Relaxed surfaces of LuRhO3 (R-3)

Miller indices refer to the conventional cell with roughly a = 5.4 Å, c = 14.4 Å. A slab's termination, or an adsorbate's site, needn't be the most stable one. Unless it was free, the lattice is the bulk crystal's, which may come from another functional.

A (01-12) slab with H2O added as an adsorbate (2 H, 8 Lu, 25 O and 8 Rh atoms), relaxed in r2SCAN with the first 12 atoms held:
43
Lattice="5.4449 5.6504 0 -5.4449 5.6504 0 0 0 21.6354" pbc="T T F"
O 0.784 3.608 6.482
O -3.643 6.553 6.536
O 1.798 6.551 6.536
O 0.779 9.26 6.482
Lu -2.846 4.516 6.759
Lu 2.6 4.516 6.756
Rh 0.025 1.826 6.977
Rh 0.024 7.476 6.98
O -1.66 2.865 7.587
O -1.134 5.852 7.561
O 4.309 5.851 7.558
O -1.661 8.517 7.592
Rh 2.7 6.845 8.314
Rh -2.743 6.852 8.309
Lu -0.045 4.25 8.435
Lu -0.055 9.911 8.457
O 0.855 2.095 8.735
O 0.884 7.768 8.704
O -3.484 5.002 8.807
O 1.936 5.005 8.817
O -1.936 6.714 10.316
O 3.469 6.689 10.349
O -0.876 3.968 10.428
O -0.893 9.593 10.416
Lu -0.015 1.803 10.716
Lu 0.069 7.451 10.672
Rh -2.709 4.866 10.784
Rh 2.734 4.857 10.857
O 1.696 8.821 11.422
O -4.318 5.858 11.495
O 1.598 3.216 11.604
O 1.108 5.851 11.623
Rh -0.078 4.232 12.199
Rh 0.057 9.848 12.157
Lu -2.586 7.254 12.304
Lu 2.797 7.157 12.433
O 3.693 5.161 12.609
O -0.734 8.054 12.636
O -0.839 2.454 12.68
O -1.943 5.121 12.666
H -3.126 4.557 13.447
O -4.033 4.207 13.847
H -4.271 4.742 14.61

A (01-12) slab with H2O added as an adsorbate (2 H, 8 Lu, 25 O and 8 Rh atoms), relaxed in r2SCAN with the first 12 atoms held:
43
Lattice="5.4449 5.6504 0 -5.4449 5.6504 0 0 0 21.6354" pbc="T T F"
O 0.784 3.608 6.482
O -3.643 6.553 6.536
O 1.798 6.551 6.536
O 0.779 9.26 6.482
Lu -2.846 4.516 6.759
Lu 2.6 4.516 6.756
Rh 0.025 1.826 6.977
Rh 0.024 7.476 6.98
O -1.66 2.865 7.587
O -1.134 5.852 7.561
O 4.309 5.851 7.558
O -1.661 8.517 7.592
Rh -2.736 6.839 8.315
Rh 2.699 6.852 8.311
Lu -0.05 4.269 8.444
Lu -0.043 9.895 8.43
O 0.889 2.121 8.699
O 0.848 7.738 8.747
O -3.505 5.001 8.812
O 1.952 5.001 8.803
O -1.971 6.678 10.291
O 3.549 6.732 10.318
O -0.858 9.643 10.425
O -0.866 3.896 10.45
Lu 0.14 1.797 10.641
Lu -0.085 7.478 10.746
Rh -2.686 4.875 10.843
Rh 2.758 4.874 10.803
O 1.684 3.198 11.494
O 1.118 5.865 11.528
O -4.288 5.871 11.578
O 1.639 8.854 11.594
Rh 0.029 4.267 12.16
Rh -0.035 9.911 12.182
Lu 2.81 7.195 12.287
O -1.741 5.205 12.593
O 3.633 5.197 12.594
Lu -2.698 7.204 12.66
O -0.83 8.146 12.682
O -0.727 2.437 12.782
H -0.018 2.133 13.454
O 1.328 1.815 14.218
H 1.304 1.975 15.159

A (01-12) slab with H2O added as an adsorbate (2 H, 8 Lu, 25 O and 8 Rh atoms), relaxed in r2SCAN with the first 12 atoms held:
43
Lattice="5.4449 5.6504 0 -5.4449 5.6504 0 0 0 21.6354" pbc="T T F"
O 0.784 3.608 6.482
O -3.643 6.553 6.536
O 1.798 6.551 6.536
O 0.779 9.26 6.482
Lu -2.846 4.516 6.759
Lu 2.6 4.516 6.756
Rh 0.025 1.826 6.977
Rh 0.024 7.476 6.98
O -1.66 2.865 7.587
O -1.134 5.852 7.561
O 4.309 5.851 7.558
O -1.661 8.517 7.592
Rh -2.74 6.843 8.317
Rh 2.699 6.85 8.311
Lu -0.047 4.264 8.439
Lu -0.046 9.898 8.433
O 0.884 2.118 8.704
O 0.853 7.741 8.74
O -3.506 5.002 8.811
O 1.949 5.003 8.803
O -1.975 6.686 10.323
O 3.53 6.719 10.316
O -0.883 3.909 10.428
O -0.872 9.624 10.421
Lu 0.1 1.797 10.659
Lu -0.041 7.465 10.732
Rh -2.702 4.861 10.834
Rh 2.746 4.869 10.808
O 1.675 3.193 11.494
O 1.12 5.861 11.546
O -4.311 5.853 11.565
O 1.633 8.843 11.577
Rh 0.005 4.241 12.145
Rh -0.046 9.895 12.175
Lu 2.844 7.208 12.311
Lu -2.664 7.175 12.547
O -1.77 5.169 12.598
O 3.62 5.174 12.602
O -0.719 2.416 12.723
O -0.833 8.126 12.68
H 0.293 2.029 13.608
O 1.194 1.769 14.159
H 1.201 2.266 14.979

A (01-12) slab with NH3 added as an adsorbate (3 H, 8 Lu, 1 N, 24 O and 8 Rh atoms), relaxed in r2SCAN with the first 12 atoms held:
44
Lattice="5.4449 5.6504 0 -5.4449 5.6504 0 0 0 21.6354" pbc="T T F"
O 0.784 3.608 6.482
O -3.643 6.553 6.536
O 1.798 6.551 6.536
O 0.779 9.26 6.482
Lu -2.846 4.516 6.759
Lu 2.6 4.516 6.756
Rh 0.025 1.826 6.977
Rh 0.024 7.476 6.98
O -1.66 2.865 7.587
O -1.134 5.852 7.561
O 4.309 5.851 7.558
O -1.661 8.517 7.592
Rh -2.741 6.844 8.316
Rh 2.701 6.848 8.311
Lu -0.046 4.259 8.435
Lu -0.047 9.903 8.434
O 0.875 2.109 8.714
O 0.861 7.749 8.733
O -3.505 5.004 8.812
O 1.948 5.002 8.808
O -1.966 6.697 10.317
O 3.522 6.709 10.316
O -0.885 3.934 10.419
O -0.882 9.613 10.42
Lu 0.08 1.803 10.687
Lu -0.016 7.453 10.712
Rh -2.706 4.87 10.829
Rh 2.742 4.865 10.82
O 1.666 3.198 11.533
O -4.312 5.859 11.582
O 1.121 5.86 11.557
O 1.638 8.851 11.554
Rh -0.018 4.24 12.149
Rh -0.036 9.887 12.165
Lu 2.837 7.21 12.32
Lu -2.631 7.192 12.5
O -1.787 5.17 12.601
O 3.627 5.17 12.611
O -0.769 2.44 12.682
O -0.793 8.111 12.678
H 0.475 1.923 13.922
N 1.361 1.719 14.433
H -4.227 6.525 14.976
H 1.515 2.472 15.094

A (01-12) slab with NH3 added as an adsorbate (3 H, 8 Lu, 1 N, 24 O and 8 Rh atoms), relaxed in r2SCAN with the first 12 atoms held:
44
Lattice="5.4449 5.6504 0 -5.4449 5.6504 0 0 0 21.6354" pbc="T T F"
O 0.784 3.608 6.482
O -3.643 6.553 6.536
O 1.798 6.551 6.536
O 0.779 9.26 6.482
Lu -2.846 4.516 6.759
Lu 2.6 4.516 6.756
Rh 0.025 1.826 6.977
Rh 0.024 7.476 6.98
O -1.66 2.865 7.587
O -1.134 5.852 7.561
O 4.309 5.851 7.558
O -1.661 8.517 7.592
Rh -2.748 6.844 8.313
Rh 2.705 6.855 8.312
Lu -0.046 9.911 8.439
Lu -0.061 4.257 8.456
O 0.877 2.102 8.713
O 0.865 7.758 8.729
O -3.507 5.003 8.807
O 1.967 5.005 8.837
O -1.98 6.682 10.338
O 3.503 6.713 10.346
O -0.933 3.909 10.354
O -0.893 9.598 10.429
Lu 0.052 1.868 10.702
Lu -0.024 7.423 10.683
Rh -2.717 4.854 10.835
Rh 2.726 4.862 10.792
O 1.714 3.175 11.481
O 1.132 5.866 11.509
O -4.354 5.857 11.609
O 1.59 8.874 11.561
Rh 0.038 4.222 12.207
Rh -0.048 9.854 12.183
Lu 2.817 7.295 12.318
Lu -2.641 7.141 12.419
O -1.78 5.143 12.601
O -0.776 2.415 12.679
O 3.512 5.11 12.7
O -0.809 8.076 12.662
H 2.824 4.647 13.278
N 1.087 4.432 13.938
H 0.743 5.283 14.386
H 0.762 3.701 14.571

A (01-12) slab with NH3 added as an adsorbate (3 H, 8 Lu, 1 N, 24 O and 8 Rh atoms), relaxed in r2SCAN with the first 12 atoms held:
44
Lattice="5.4449 5.6504 0 -5.4449 5.6504 0 0 0 21.6354" pbc="T T F"
O 0.784 3.608 6.482
O -3.643 6.553 6.536
O 1.798 6.551 6.536
O 0.779 9.26 6.482
Lu -2.846 4.516 6.759
Lu 2.6 4.516 6.756
Rh 0.025 1.826 6.977
Rh 0.024 7.476 6.98
O -1.66 2.865 7.587
O -1.134 5.852 7.561
O 4.309 5.851 7.558
O -1.661 8.517 7.592
Rh -2.743 6.844 8.311
Rh 2.704 6.849 8.311
Lu -0.05 9.909 8.44
Lu -0.053 4.26 8.45
O 0.879 2.104 8.714
O 0.866 7.756 8.727
O -3.503 5.001 8.81
O 1.955 5.002 8.814
O -1.943 6.683 10.33
O 3.518 6.698 10.327
O -0.899 3.912 10.388
O -0.892 9.598 10.432
Lu 0.058 1.842 10.692
Lu 0.029 7.46 10.702
Rh -2.717 4.846 10.832
Rh 2.731 4.861 10.827
O 1.679 3.188 11.547
O -4.34 5.854 11.588
O 1.125 5.87 11.554
O 1.622 8.856 11.567
Rh -0.011 4.231 12.194
Rh -0.061 9.883 12.183
Lu 2.863 7.23 12.32
Lu -2.61 7.153 12.356
O -1.809 5.128 12.615
O -0.754 2.429 12.695
O 3.568 5.138 12.657
O -0.804 8.089 12.685
H 1.928 4.57 13.803
N 0.922 4.481 14.016
H 0.592 5.307 14.502
H 0.745 3.673 14.604

A (01-12) slab (8 Lu, 24 O and 8 Rh atoms), relaxed in r2SCAN with the first 12 atoms held:
40
Lattice="5.4449 5.6504 0 -5.4449 5.6504 0 0 0 21.6354" pbc="T T F"
O 0.784 3.608 6.482
O -3.643 6.553 6.536
O 1.798 6.551 6.536
O 0.779 9.26 6.482
Lu -2.846 4.516 6.759
Lu 2.6 4.516 6.756
Rh 0.025 1.826 6.977
Rh 0.024 7.476 6.98
O -1.66 2.865 7.587
O -1.134 5.852 7.561
O 4.309 5.851 7.558
O -1.661 8.517 7.592
Rh -2.745 6.847 8.314
Rh 2.7 6.847 8.312
Lu -0.046 4.254 8.435
Lu -0.048 9.906 8.435
O 0.868 2.103 8.723
O 0.869 7.755 8.723
O -3.503 5.004 8.806
O 1.942 5.004 8.806
O -1.951 6.701 10.333
O 3.493 6.702 10.333
O -0.878 3.951 10.416
O -0.878 9.602 10.416
Lu 0.037 1.801 10.705
Lu 0.037 7.451 10.703
Rh -2.71 4.858 10.826
Rh 2.735 4.858 10.826
O 1.651 3.189 11.551
O -4.32 5.853 11.577
O 1.125 5.853 11.577
O 1.651 8.839 11.551
Rh -0.035 4.23 12.161
Rh -0.035 9.88 12.161
Lu -2.608 7.189 12.383
Lu 2.836 7.189 12.383
O -1.81 5.154 12.604
O 3.634 5.153 12.605
O -0.791 2.447 12.657
O -0.79 8.097 12.657
